Relaxed point defects in Bi4Cu4S9 (Pnma)

Each is one defect in a periodic cell, named by the atoms that it adds and removes. Nearby atoms may have rearranged, and its site needn't be the most stable one. Unless it was free, the lattice is the bulk crystal's, which may come from another functional.

One Bi vacancy (Bi47Cu48S108, charge -1, atomic moments summing to 1.7 μB), relaxed in r2SCAN:
203
Lattice="0 0 -11.6162 0 -11.7712 0 -31.8959 0 0" pbc="T T T"
S -24.336 -8.837 -11.528
S -24.342 -4.915 -11.528
S -24.336 -0.994 -11.527
Cu -22.135 -8.81 -10.882
Cu -22.163 -4.908 -10.851
Cu -22.135 -1.03 -10.894
Cu -16.463 -8.832 -10.714
S -4.58 -8.825 -10.691
Cu -16.459 -4.904 -10.704
S -4.582 -4.902 -10.692
Cu -16.464 -0.978 -10.706
S -4.58 -0.979 -10.691
S -11.059 -10.789 -10.499
S -11.049 -6.87 -10.492
S -11.049 -2.937 -10.492
Bi -13.108 -8.829 -10.404
S -18.701 -4.907 -10.364
Bi -13.099 -4.909 -10.391
Bi -13.105 -0.986 -10.408
Cu -27.579 -10.79 -10.299
S -18.705 -8.779 -10.349
S -0.971 -8.826 -10.274
Cu -27.577 -6.867 -10.299
S -0.972 -4.902 -10.274
Cu -27.578 -2.942 -10.299
S -18.708 -1.039 -10.347
S -0.97 -0.979 -10.274
Bi -31.014 -10.787 -10.094
S -15.346 -10.787 -10.08
Bi -31.015 -6.863 -10.095
S -15.31 -6.852 -10.093
Bi -31.014 -2.941 -10.094
S -15.314 -2.943 -10.093
Bi -7.045 -8.818 -9.905
Bi -7.047 -4.896 -9.909
Bi -7.046 -0.972 -9.906
Cu -25.714 -8.822 -9.793
Cu -25.714 -4.899 -9.792
Cu -25.714 -0.975 -9.792
S -28.801 -8.827 -9.651
S -28.801 -0.981 -9.651
S -21.857 -10.801 -9.601
S -21.809 -6.866 -9.592
S -28.798 -4.905 -9.649
S -21.811 -2.952 -9.58
Bi -3.463 -10.783 -8.899
Bi -3.464 -6.859 -8.898
Bi -3.465 -2.936 -8.898
S -25.847 -10.785 -8.741
S -9.903 -10.793 -8.711
S -25.843 -6.86 -8.739
S -9.894 -6.871 -8.707
S -25.843 -2.938 -8.739
S -9.893 -2.944 -8.707
Bi -19.43 -10.802 -8.595
Bi -19.358 -6.868 -8.565
Bi -19.361 -2.957 -8.56
S -5.867 -10.788 -7.833
S -12.843 -8.832 -7.766
S -5.869 -6.865 -7.832
S -12.837 -4.907 -7.756
S -5.87 -2.941 -7.832
S -12.843 -0.98 -7.768
Cu -9.783 -8.832 -7.635
Cu -9.797 -4.906 -7.632
Cu -9.784 -0.982 -7.635
Bi -22.974 -8.805 -7.533
Bi -22.934 -4.891 -7.466
Bi -22.967 -0.977 -7.534
S -31.243 -10.789 -7.325
Bi -15.121 -10.787 -7.283
S -31.243 -6.865 -7.325
S -31.242 -2.942 -7.325
Bi -15.1 -6.864 -7.238
Bi -15.101 -2.938 -7.247
Cu -11.635 -10.789 -7.133
S -16.938 -8.826 -7.128
S -2.74 -8.822 -7.079
Cu -11.633 -6.866 -7.132
S -16.918 -4.903 -7.128
S -2.741 -4.898 -7.079
Cu -11.633 -2.941 -7.133
S -16.938 -0.983 -7.126
S -2.74 -0.975 -7.08
Bi -29.003 -8.833 -6.982
Bi -29 -4.911 -6.981
Bi -29.005 -0.987 -6.982
S -26.966 -10.793 -6.928
S -26.958 -6.871 -6.923
S -26.959 -2.945 -6.924
S -20.527 -8.846 -6.799
S -20.518 -0.969 -6.789
Cu -0.497 -8.828 -6.745
S -20.509 -4.905 -6.714
Cu -0.498 -4.905 -6.744
Cu -0.497 -0.981 -6.745
Cu -6.226 -8.827 -6.569
Cu -6.227 -4.903 -6.569
Cu -6.226 -0.978 -6.569
S -8.401 -8.828 -5.899
S -8.405 -4.902 -5.897
S -8.402 -0.974 -5.899
S -23.456 -10.78 -5.717
S -23.434 -6.872 -5.669
S -23.434 -2.921 -5.668
Cu -25.624 -10.792 -5.048
Cu -25.614 -6.87 -5.044
Cu -25.615 -2.944 -5.044
Cu -31.396 -10.79 -4.872
S -11.402 -10.787 -4.888
Cu -31.395 -6.866 -4.872
S -11.39 -6.877 -4.888
Cu -31.394 -2.943 -4.872
S -11.39 -2.927 -4.889
S -4.912 -8.825 -4.68
S -4.913 -4.901 -4.68
S -4.913 -0.977 -4.68
Bi -2.872 -10.784 -4.615
Cu -20.243 -8.854 -4.551
Bi -2.871 -6.86 -4.615
Bi -2.871 -2.936 -4.615
S -29.154 -10.796 -4.543
S -29.153 -6.873 -4.543
S -14.961 -6.821 -4.474
Cu -20.262 -4.896 -4.473
S -14.976 -2.956 -4.471
S -29.153 -2.947 -4.543
Cu -20.239 -0.913 -4.541
S -15.019 -10.786 -4.446
S -0.652 -8.828 -4.288
S -0.651 -4.905 -4.288
S -0.651 -0.981 -4.289
Bi -16.956 -8.908 -4.245
Bi -16.789 -4.905 -4.222
Bi -16.951 -0.905 -4.239
Bi -8.951 -10.784 -4.096
Bi -8.939 -6.859 -4.09
Bi -8.938 -2.939 -4.092
Cu -21.945 -10.778 -4.048
S -18.975 -10.764 -3.98
Cu -21.919 -6.867 -3.988
Cu -21.931 -2.92 -3.982
S -19.135 -6.888 -3.85
S -19.135 -2.896 -3.86
S -26.014 -8.831 -3.788
S -26.013 -4.906 -3.791
S -26.015 -0.98 -3.788
Bi -12.548 -8.825 -3.077
Bi -12.526 -4.901 -3.129
Bi -12.545 -0.974 -3.077
S -21.99 -8.843 -2.884
S -6.051 -8.833 -2.88
S -22.017 -4.893 -2.861
S -6.053 -4.909 -2.88
S -6.052 -0.985 -2.88
S -21.985 -0.939 -2.887
Bi -28.41 -8.835 -2.719
Bi -28.409 -4.911 -2.719
Bi -28.411 -0.987 -2.718
S -10.09 -4.903 -2.055
S -3.098 -10.791 -1.958
S -10.116 -8.836 -2.031
S -3.098 -6.867 -1.959
S -3.098 -2.944 -1.958
S -10.113 -0.971 -2.032
Cu -6.191 -10.795 -1.827
Cu -6.19 -6.872 -1.827
Cu -6.19 -2.948 -1.826
Bi -24.83 -10.809 -1.708
Bi -24.834 -6.884 -1.71
Bi -24.833 -2.957 -1.708
S -16.578 -8.754 -1.503
Bi -0.871 -8.831 -1.508
S -16.533 -4.899 -1.505
Bi -0.872 -4.908 -1.507
S -16.588 -1.051 -1.5
Bi -0.872 -0.984 -1.508
S -30.923 -10.793 -1.339
S -13.315 -10.787 -1.267
Cu -4.32 -8.828 -1.32
S -30.923 -6.869 -1.34
S -13.161 -6.857 -1.265
Cu -4.322 -4.905 -1.32
S -30.923 -2.944 -1.34
S -13.161 -2.948 -1.266
Cu -4.321 -0.981 -1.32
Bi -18.923 -7.115 -1.154
Bi -18.931 -2.709 -1.16
S -20.837 -8.98 -1.13
S -20.844 -4.904 -1.102
S -20.828 -0.834 -1.129
Cu -15.616 -10.79 -0.962
Cu -15.418 -6.852 -0.978
Cu -15.42 -2.945 -0.981
S -27.306 -10.793 -0.93
S -27.31 -6.871 -0.932
S -27.31 -2.945 -0.932
Cu -9.741 -10.787 -0.767
Cu -9.744 -6.866 -0.781
Cu -9.743 -2.938 -0.78
S -7.567 -10.785 -0.089
S -7.57 -6.864 -0.09
S -7.57 -2.936 -0.09

One Bi vacancy (Bi47Cu48S108, charge -3), relaxed in r2SCAN:
203
Lattice="0 0 -11.6162 0 -11.7712 0 -31.8959 0 0" pbc="T T T"
S -24.307 -8.829 -11.546
S -24.31 -4.912 -11.543
S -24.305 -0.994 -11.544
Cu -22.119 -8.771 -10.897
Cu -22.115 -1.06 -10.904
Cu -22.135 -4.91 -10.848
Cu -16.463 -8.835 -10.686
S -4.595 -8.826 -10.686
Cu -16.455 -4.904 -10.687
S -4.596 -4.902 -10.687
Cu -16.466 -0.972 -10.676
S -4.595 -0.978 -10.686
S -11.071 -10.786 -10.51
S -11.058 -6.863 -10.508
S -11.059 -2.937 -10.508
Cu -27.571 -10.791 -10.36
Bi -13.15 -8.813 -10.391
Cu -27.574 -6.866 -10.356
Bi -13.154 -4.897 -10.384
Cu -27.573 -2.942 -10.355
Bi -13.153 -0.981 -10.392
S -18.692 -8.791 -10.307
S -0.98 -8.825 -10.279
S -18.682 -4.909 -10.323
S -0.98 -4.901 -10.279
S -18.694 -1.023 -10.307
S -0.98 -0.978 -10.279
Bi -31.018 -10.786 -10.097
S -15.309 -10.79 -10.058
Bi -31.018 -6.862 -10.097
S -15.278 -6.862 -10.078
Bi -31.018 -2.938 -10.097
S -15.278 -2.948 -10.078
Bi -7.083 -8.817 -9.904
Bi -7.085 -4.894 -9.908
Bi -7.083 -0.97 -9.905
Cu -25.698 -8.823 -9.822
Cu -25.697 -4.9 -9.817
Cu -25.696 -0.978 -9.819
S -28.815 -8.827 -9.679
S -28.815 -4.902 -9.677
S -28.815 -0.978 -9.678
S -21.84 -10.795 -9.588
S -21.795 -6.859 -9.555
S -21.795 -2.957 -9.556
Bi -3.48 -10.784 -8.907
Bi -3.48 -6.86 -8.907
Bi -3.481 -2.937 -8.907
S -25.867 -10.785 -8.783
S -25.867 -6.862 -8.779
S -25.867 -2.939 -8.778
S -9.892 -10.797 -8.735
S -9.88 -6.871 -8.732
S -9.882 -2.949 -8.731
Bi -19.41 -10.795 -8.564
Bi -19.331 -6.868 -8.537
Bi -19.335 -2.95 -8.536
S -5.871 -10.791 -7.831
S -12.826 -8.829 -7.764
S -5.872 -6.867 -7.83
S -12.82 -4.905 -7.76
S -5.873 -2.942 -7.83
S -12.827 -0.979 -7.766
Cu -9.768 -8.836 -7.66
Cu -9.77 -0.986 -7.658
Cu -9.779 -4.911 -7.647
Bi -22.928 -8.822 -7.538
Bi -22.906 -4.903 -7.473
Bi -22.927 -0.982 -7.533
S -31.258 -10.789 -7.33
S -31.257 -6.865 -7.33
S -31.257 -2.941 -7.33
Bi -15.108 -10.79 -7.242
Bi -15.089 -6.862 -7.204
Bi -15.09 -2.944 -7.204
Cu -11.627 -10.79 -7.144
S -16.919 -8.825 -7.119
S -2.748 -8.822 -7.076
Cu -11.619 -6.867 -7.146
S -16.907 -4.903 -7.126
S -2.748 -4.899 -7.076
Cu -11.621 -2.941 -7.146
S -16.92 -0.982 -7.116
S -2.748 -0.976 -7.076
S -26.975 -10.791 -6.959
Bi -29.006 -8.831 -6.993
S -26.978 -6.868 -6.956
Bi -29.007 -4.907 -6.993
S -26.978 -2.944 -6.955
Bi -29.006 -0.982 -6.993
S -20.514 -8.835 -6.738
Cu -0.506 -8.828 -6.746
S -20.504 -4.901 -6.669
Cu -0.506 -4.904 -6.746
S -20.509 -0.978 -6.737
Cu -0.506 -0.98 -6.746
Cu -6.232 -8.829 -6.567
Cu -6.233 -4.904 -6.568
Cu -6.233 -0.98 -6.567
S -8.405 -8.828 -5.907
S -8.405 -4.902 -5.9
S -8.405 -0.977 -5.907
S -23.474 -10.789 -5.726
S -23.485 -6.878 -5.69
S -23.485 -2.927 -5.689
Cu -25.641 -10.791 -5.074
Cu -25.66 -6.867 -5.063
Cu -25.66 -2.942 -5.062
Cu -31.395 -10.789 -4.872
S -11.415 -10.787 -4.903
Cu -31.394 -6.866 -4.872
S -11.4 -6.875 -4.905
Cu -31.394 -2.942 -4.872
S -11.401 -2.927 -4.905
S -4.915 -8.825 -4.678
S -4.915 -4.901 -4.678
S -4.915 -0.978 -4.678
S -29.153 -10.794 -4.564
Bi -2.877 -10.785 -4.619
S -29.153 -6.872 -4.56
Bi -2.876 -6.861 -4.62
S -29.153 -2.944 -4.56
Bi -2.877 -2.937 -4.619
Cu -20.252 -8.839 -4.489
S -14.915 -6.825 -4.458
S -14.918 -2.974 -4.456
Cu -20.251 -0.965 -4.488
S -14.977 -10.785 -4.429
Cu -20.286 -4.906 -4.434
S -0.65 -8.828 -4.291
S -0.649 -4.904 -4.29
S -0.65 -0.98 -4.29
Bi -16.948 -8.907 -4.181
Bi -16.774 -4.9 -4.16
Bi -16.943 -0.896 -4.175
Bi -8.988 -10.786 -4.098
Bi -8.976 -6.861 -4.087
Bi -8.976 -2.941 -4.087
Cu -22.069 -10.788 -3.988
S -18.918 -10.787 -4.002
Cu -22.16 -6.867 -3.897
Cu -22.137 -2.931 -3.911
S -26.016 -8.831 -3.809
S -19.056 -6.884 -3.829
S -26.021 -4.903 -3.81
S -19.055 -2.919 -3.828
S -26.016 -0.975 -3.809
Bi -12.588 -8.817 -3.077
Bi -12.579 -4.894 -3.134
Bi -12.586 -0.973 -3.075
S -21.963 -8.843 -2.884
S -6.046 -8.833 -2.871
S -22.002 -4.898 -2.858
S -6.047 -4.908 -2.872
S -21.961 -0.958 -2.88
S -6.046 -0.984 -2.871
Bi -28.391 -8.834 -2.721
Bi -28.395 -4.908 -2.718
Bi -28.391 -0.982 -2.721
S -10.119 -8.832 -2.054
S -10.098 -4.9 -2.078
S -10.118 -0.967 -2.052
S -3.092 -10.791 -1.956
S -3.091 -6.867 -1.956
S -3.092 -2.943 -1.956
Cu -6.199 -10.794 -1.824
Cu -6.199 -6.871 -1.824
Cu -6.198 -2.946 -1.824
Bi -24.756 -10.801 -1.741
Bi -24.769 -6.877 -1.743
Bi -24.767 -2.955 -1.74
S -16.587 -8.777 -1.482
Bi -0.87 -8.83 -1.506
S -16.53 -4.903 -1.494
Bi -0.871 -4.906 -1.506
S -16.585 -1.029 -1.479
Bi -0.87 -0.983 -1.506
S -30.919 -10.791 -1.342
S -13.304 -10.783 -1.272
Cu -4.321 -8.828 -1.314
S -30.921 -6.868 -1.342
S -13.167 -6.85 -1.281
Cu -4.322 -4.905 -1.314
S -30.921 -2.944 -1.342
S -13.166 -2.948 -1.281
Cu -4.321 -0.98 -1.314
Bi -18.867 -7.103 -1.16
Bi -18.866 -2.708 -1.16
S -20.787 -8.973 -1.118
S -20.808 -4.903 -1.091
S -20.782 -0.832 -1.117
S -27.27 -10.79 -0.975
S -27.286 -6.868 -0.973
Cu -15.42 -6.873 -0.961
S -27.283 -2.944 -0.973
Cu -15.419 -2.936 -0.961
Cu -15.585 -10.789 -0.912
Cu -9.762 -10.782 -0.784
Cu -9.761 -6.862 -0.801
Cu -9.762 -2.936 -0.8
S -7.583 -10.783 -0.092
S -7.584 -6.861 -0.093
S -7.585 -2.934 -0.094

One Bi vacancy (Bi47Cu48S108, charge -2, atomic moments summing to 0.9 μB), relaxed in r2SCAN:
203
Lattice="0 0 -11.6162 0 -11.7712 0 -31.8959 0 0" pbc="T T T"
S -24.33 -8.835 -11.529
S -24.334 -4.914 -11.529
S -24.33 -0.996 -11.529
Cu -22.134 -8.8 -10.886
Cu -22.132 -1.039 -10.897
Cu -22.153 -4.909 -10.85
Cu -16.465 -8.846 -10.716
S -4.589 -8.824 -10.689
Cu -16.458 -4.906 -10.7
S -4.591 -4.901 -10.69
Cu -16.466 -0.98 -10.692
S -4.589 -0.978 -10.69
S -11.069 -10.787 -10.502
S -11.059 -6.867 -10.497
S -11.061 -2.937 -10.498
Bi -13.132 -8.824 -10.397
S -18.692 -4.905 -10.351
Bi -13.139 -4.906 -10.386
Bi -13.136 -0.986 -10.403
Cu -27.576 -10.79 -10.311
S -18.697 -8.788 -10.34
S -0.972 -8.825 -10.276
Cu -27.575 -6.866 -10.31
S -0.974 -4.902 -10.276
Cu -27.575 -2.942 -10.309
S -18.701 -1.03 -10.34
S -0.973 -0.979 -10.276
Bi -31.016 -10.787 -10.095
S -15.331 -10.788 -10.072
Bi -31.015 -6.862 -10.095
S -15.294 -6.857 -10.09
Bi -31.015 -2.94 -10.095
S -15.288 -2.945 -10.09
Bi -7.067 -8.816 -9.908
Bi -7.07 -4.893 -9.912
Bi -7.068 -0.97 -9.908
Cu -25.71 -8.822 -9.795
Cu -25.708 -4.899 -9.793
Cu -25.709 -0.976 -9.795
S -28.806 -8.827 -9.657
S -28.803 -4.904 -9.655
S -28.806 -0.98 -9.657
S -21.852 -10.803 -9.593
S -21.804 -6.866 -9.581
S -21.805 -2.954 -9.571
Bi -3.474 -10.782 -8.903
Bi -3.475 -6.858 -8.902
Bi -3.475 -2.935 -8.902
S -25.852 -10.785 -8.75
S -9.9 -10.795 -8.72
S -25.847 -6.86 -8.748
S -9.892 -6.872 -8.716
S -25.848 -2.938 -8.748
S -9.893 -2.945 -8.717
Bi -19.418 -10.801 -8.587
Bi -19.343 -6.87 -8.561
Bi -19.346 -2.95 -8.556
S -5.869 -10.789 -7.833
S -12.841 -8.831 -7.766
S -5.872 -6.865 -7.831
S -12.838 -4.905 -7.758
S -5.872 -2.941 -7.831
S -12.843 -0.98 -7.769
Cu -9.779 -8.835 -7.641
Cu -9.796 -4.907 -7.635
Cu -9.781 -0.984 -7.639
Bi -22.949 -8.809 -7.536
Bi -22.917 -4.892 -7.476
Bi -22.943 -0.975 -7.536
S -31.245 -10.789 -7.326
Bi -15.12 -10.791 -7.278
S -31.245 -6.865 -7.327
S -31.245 -2.942 -7.326
Bi -15.1 -6.867 -7.235
Bi -15.101 -2.941 -7.241
Cu -11.636 -10.789 -7.138
S -16.937 -8.828 -7.134
S -2.742 -8.821 -7.078
Cu -11.633 -6.866 -7.138
S -16.918 -4.905 -7.137
S -2.743 -4.898 -7.078
Cu -11.634 -2.941 -7.138
S -16.936 -0.982 -7.133
S -2.742 -0.975 -7.078
Bi -29 -8.833 -6.982
Bi -28.996 -4.91 -6.981
Bi -29 -0.986 -6.982
S -26.965 -10.792 -6.932
S -26.958 -6.87 -6.929
S -26.96 -2.945 -6.93
S -20.517 -8.844 -6.774
S -20.511 -0.97 -6.759
Cu -0.498 -8.828 -6.746
S -20.501 -4.904 -6.707
Cu -0.499 -4.904 -6.746
Cu -0.499 -0.981 -6.746
Cu -6.227 -8.828 -6.569
Cu -6.229 -4.903 -6.569
Cu -6.227 -0.979 -6.568
S -8.402 -8.827 -5.901
S -8.405 -4.9 -5.899
S -8.402 -0.973 -5.901
S -23.45 -10.783 -5.714
S -23.432 -6.871 -5.675
S -23.436 -2.922 -5.676
Cu -25.616 -10.793 -5.054
Cu -25.609 -6.869 -5.051
Cu -25.613 -2.945 -5.052
Cu -31.393 -10.79 -4.872
S -11.411 -10.782 -4.897
Cu -31.392 -6.866 -4.872
S -11.397 -6.874 -4.898
Cu -31.392 -2.942 -4.873
S -11.397 -2.921 -4.898
S -4.912 -8.824 -4.679
S -4.913 -4.9 -4.679
S -4.912 -0.977 -4.679
Bi -2.874 -10.782 -4.617
Bi -2.874 -6.859 -4.618
Bi -2.875 -2.935 -4.618
S -29.152 -10.795 -4.549
Cu -20.248 -8.862 -4.52
S -29.15 -6.872 -4.549
S -14.95 -6.826 -4.473
Cu -20.257 -4.903 -4.469
S -14.959 -2.966 -4.469
S -29.15 -2.946 -4.548
Cu -20.245 -0.917 -4.503
S -15.009 -10.787 -4.442
S -0.65 -8.828 -4.29
S -0.649 -4.904 -4.289
S -0.65 -0.981 -4.29
Bi -16.953 -8.913 -4.22
Bi -16.78 -4.904 -4.198
Bi -16.944 -0.905 -4.211
Bi -8.976 -10.785 -4.094
Bi -8.962 -6.859 -4.088
Bi -8.962 -2.94 -4.088
Cu -21.978 -10.786 -4.011
S -18.96 -10.77 -3.965
Cu -21.944 -6.872 -3.979
Cu -21.955 -2.931 -3.979
S -19.113 -2.902 -3.852
S -26.011 -8.83 -3.797
S -19.115 -6.892 -3.844
S -26.011 -4.906 -3.8
S -26.012 -0.98 -3.797
Bi -12.572 -8.815 -3.075
Bi -12.551 -4.892 -3.13
Bi -12.569 -0.968 -3.074
S -21.994 -8.841 -2.869
S -6.048 -8.833 -2.876
S -22.013 -4.898 -2.859
S -6.05 -4.909 -2.877
S -21.989 -0.957 -2.869
S -6.048 -0.985 -2.876
Bi -28.396 -8.834 -2.717
Bi -28.396 -4.91 -2.718
Bi -28.398 -0.986 -2.717
S -10.097 -4.897 -2.065
S -3.093 -10.791 -1.958
S -10.125 -8.83 -2.038
S -3.093 -6.867 -1.958
S -3.094 -2.944 -1.958
S -10.123 -0.964 -2.039
Cu -6.196 -10.795 -1.828
Cu -6.194 -6.871 -1.827
Cu -6.194 -2.947 -1.826
Bi -24.801 -10.806 -1.716
Bi -24.804 -6.882 -1.717
Bi -24.806 -2.958 -1.716
S -16.594 -8.757 -1.505
Bi -0.869 -8.83 -1.508
S -16.54 -4.9 -1.507
Bi -0.869 -4.907 -1.508
S -16.592 -1.036 -1.499
Bi -0.869 -0.984 -1.508
S -30.921 -10.792 -1.342
S -13.332 -10.774 -1.273
Cu -4.32 -8.828 -1.318
S -30.921 -6.868 -1.342
S -13.171 -6.84 -1.276
Cu -4.322 -4.905 -1.319
S -30.921 -2.944 -1.342
S -13.176 -2.939 -1.278
Cu -4.321 -0.982 -1.318
Bi -18.898 -7.118 -1.162
Bi -18.885 -2.717 -1.167
S -20.82 -8.987 -1.12
S -20.832 -4.909 -1.101
S -20.812 -0.852 -1.121
Cu -15.625 -10.79 -0.955
Cu -15.423 -6.871 -0.975
Cu -15.426 -2.944 -0.99
S -27.294 -10.793 -0.941
S -27.298 -6.869 -0.941
S -27.299 -2.946 -0.94
Cu -9.755 -10.78 -0.773
Cu -9.757 -6.86 -0.788
Cu -9.758 -2.932 -0.787
S -7.576 -10.782 -0.092
S -7.579 -6.861 -0.095
S -7.58 -2.933 -0.095

One Cu vacancy (Bi48Cu47S108, charge -1), relaxed in r2SCAN:
203
Lattice="0 0 -11.6162 0 -11.7712 0 -31.8959 0 0" pbc="T T T"
S -24.325 -8.842 -11.558
S -24.329 -4.909 -11.556
S -24.322 -0.982 -11.557
Cu -22.161 -8.828 -10.855
Cu -22.161 -4.906 -10.859
Cu -22.16 -0.984 -10.851
Cu -16.448 -8.831 -10.675
S -4.572 -8.826 -10.69
Cu -16.435 -4.905 -10.676
S -4.572 -4.903 -10.691
Cu -16.448 -0.981 -10.676
S -4.572 -0.979 -10.691
S -11.048 -10.789 -10.487
S -11.048 -6.865 -10.485
S -11.048 -2.942 -10.485
Cu -27.57 -10.79 -10.362
Bi -13.094 -8.826 -10.418
Bi -13.095 -4.902 -10.419
Bi -13.095 -0.977 -10.42
S -18.685 -8.84 -10.337
S -0.983 -8.827 -10.279
Cu -27.577 -6.866 -10.324
S -18.672 -4.911 -10.342
S -0.983 -4.905 -10.279
Cu -27.577 -2.94 -10.322
S -18.685 -0.982 -10.338
S -0.982 -0.982 -10.278
Bi -31.02 -10.787 -10.105
S -15.293 -10.792 -10.09
Bi -31.017 -6.866 -10.101
S -15.289 -6.872 -10.09
Bi -31.018 -2.939 -10.1
S -15.289 -2.941 -10.089
Bi -7.039 -8.822 -9.898
Bi -7.04 -4.898 -9.898
Bi -7.039 -0.975 -9.898
Cu -25.699 -8.822 -9.816
Cu -25.701 -4.9 -9.811
Cu -25.699 -0.979 -9.817
S -28.806 -8.831 -9.676
S -28.807 -4.902 -9.667
S -28.807 -0.974 -9.674
S -21.822 -10.79 -9.586
S -21.81 -6.862 -9.602
S -21.815 -2.951 -9.601
Bi -3.452 -10.784 -8.891
Bi -3.452 -6.861 -8.89
Bi -3.453 -2.937 -8.891
S -25.868 -10.787 -8.778
S -25.853 -6.863 -8.762
S -25.853 -2.938 -8.76
S -9.895 -10.796 -8.696
S -9.895 -6.872 -8.695
S -9.895 -2.948 -8.695
Bi -19.425 -10.798 -8.507
Bi -19.414 -6.88 -8.534
Bi -19.415 -2.943 -8.535
S -5.86 -10.791 -7.832
S -12.841 -8.83 -7.765
S -5.861 -6.868 -7.832
S -12.842 -4.906 -7.767
S -5.861 -2.944 -7.832
S -12.841 -0.983 -7.767
Cu -9.768 -8.834 -7.637
Cu -9.768 -4.91 -7.635
Cu -9.768 -0.987 -7.636
Bi -22.966 -4.909 -7.509
Bi -23.007 -8.888 -7.441
Bi -23.01 -0.931 -7.439
S -31.252 -10.791 -7.332
Bi -15.082 -10.794 -7.289
S -31.252 -6.866 -7.331
Bi -15.083 -6.869 -7.285
S -31.252 -2.943 -7.332
Bi -15.084 -2.95 -7.284
Cu -11.629 -10.79 -7.128
S -16.922 -8.834 -7.135
S -2.741 -8.825 -7.077
Cu -11.629 -6.866 -7.128
S -16.921 -4.909 -7.134
S -2.742 -4.901 -7.078
Cu -11.629 -2.943 -7.127
S -16.921 -0.98 -7.135
S -2.741 -0.977 -7.077
S -26.987 -10.792 -6.965
Bi -29.017 -8.834 -7.002
Bi -29.016 -4.91 -6.991
S -26.982 -2.945 -6.95
Bi -29.018 -0.984 -7
S -26.981 -6.871 -6.95
S -20.52 -8.832 -6.731
Cu -0.499 -8.828 -6.745
S -20.511 -4.909 -6.723
Cu -0.5 -4.905 -6.745
S -20.515 -0.985 -6.734
Cu -0.499 -0.982 -6.745
Cu -6.22 -8.829 -6.568
Cu -6.219 -4.905 -6.568
Cu -6.219 -0.981 -6.568
S -8.393 -8.825 -5.897
S -8.392 -4.902 -5.896
S -8.392 -0.979 -5.897
S -23.499 -6.864 -5.694
S -23.499 -2.95 -5.692
S -23.444 -10.794 -5.646
Cu -25.63 -10.794 -5.104
Cu -25.674 -2.942 -5.051
Cu -25.674 -6.864 -5.05
Cu -31.393 -10.79 -4.875
S -11.387 -10.788 -4.882
Cu -31.392 -6.867 -4.874
S -11.385 -6.865 -4.882
Cu -31.392 -2.943 -4.875
S -11.384 -2.94 -4.881
S -4.904 -8.827 -4.679
S -4.904 -4.904 -4.679
S -4.903 -0.98 -4.678
S -29.152 -10.796 -4.561
Bi -2.865 -10.787 -4.618
S -29.152 -6.875 -4.555
Bi -2.864 -6.863 -4.618
S -29.152 -2.947 -4.554
Bi -2.864 -2.941 -4.618
S -14.972 -10.788 -4.455
Cu -20.274 -8.833 -4.488
S -14.962 -6.867 -4.456
Cu -20.263 -4.905 -4.484
S -14.96 -2.943 -4.455
Cu -20.276 -0.971 -4.49
Bi -16.846 -8.83 -4.263
S -0.648 -8.83 -4.291
Bi -16.826 -4.902 -4.266
S -0.648 -4.906 -4.29
Bi -16.845 -0.974 -4.262
S -0.649 -0.982 -4.291
Bi -8.927 -10.787 -4.089
Bi -8.929 -6.861 -4.089
Bi -8.927 -2.938 -4.089
Cu -22.233 -6.911 -3.863
Cu -22.233 -2.881 -3.861
S -19.036 -10.784 -3.835
S -26.02 -8.837 -3.811
S -19.03 -6.87 -3.834
S -26.035 -4.902 -3.795
S -19.038 -2.931 -3.839
S -26.025 -0.973 -3.807
Bi -12.517 -8.82 -3.08
Bi -12.515 -4.898 -3.084
Bi -12.517 -0.975 -3.079
S -21.971 -8.904 -2.947
S -6.047 -8.834 -2.881
S -21.974 -4.898 -2.943
S -6.047 -4.909 -2.881
S -6.048 -0.986 -2.882
S -21.97 -0.89 -2.947
Bi -28.412 -8.84 -2.733
Bi -28.427 -4.912 -2.731
Bi -28.413 -0.982 -2.733
S -3.095 -10.792 -1.961
S -10.092 -8.83 -2.024
S -3.096 -6.87 -1.96
S -10.089 -4.904 -2.026
S -3.096 -2.944 -1.96
S -10.092 -0.982 -2.025
Bi -24.772 -10.8 -1.778
Cu -6.182 -10.795 -1.827
Cu -6.183 -6.871 -1.828
Cu -6.182 -2.948 -1.827
Bi -24.825 -6.885 -1.742
Bi -24.827 -2.939 -1.743
S -16.588 -8.823 -1.51
Bi -0.866 -8.833 -1.505
S -16.574 -4.905 -1.511
Bi -0.869 -4.909 -1.506
S -16.59 -0.984 -1.508
Bi -0.866 -0.985 -1.505
S -30.915 -10.794 -1.342
S -13.21 -10.785 -1.272
Cu -4.316 -8.829 -1.32
S -30.919 -6.869 -1.341
S -13.197 -6.861 -1.27
Cu -4.316 -4.905 -1.32
S -30.918 -2.946 -1.342
S -13.198 -2.939 -1.271
Cu -4.316 -0.981 -1.32
Bi -18.882 -10.795 -1.172
S -20.868 -8.813 -1.159
Bi -18.826 -6.881 -1.166
Bi -18.828 -2.932 -1.169
S -20.872 -1.001 -1.155
S -20.845 -4.904 -1.132
S -27.273 -10.792 -0.984
S -27.312 -6.874 -0.952
S -27.312 -2.945 -0.951
Cu -15.453 -10.791 -0.932
Cu -15.44 -6.869 -0.935
Cu -15.441 -2.941 -0.934
Cu -9.732 -10.791 -0.759
Cu -9.733 -6.866 -0.759
Cu -9.733 -2.942 -0.759
S -7.557 -10.787 -0.088
S -7.557 -6.863 -0.088
S -7.557 -2.939 -0.088
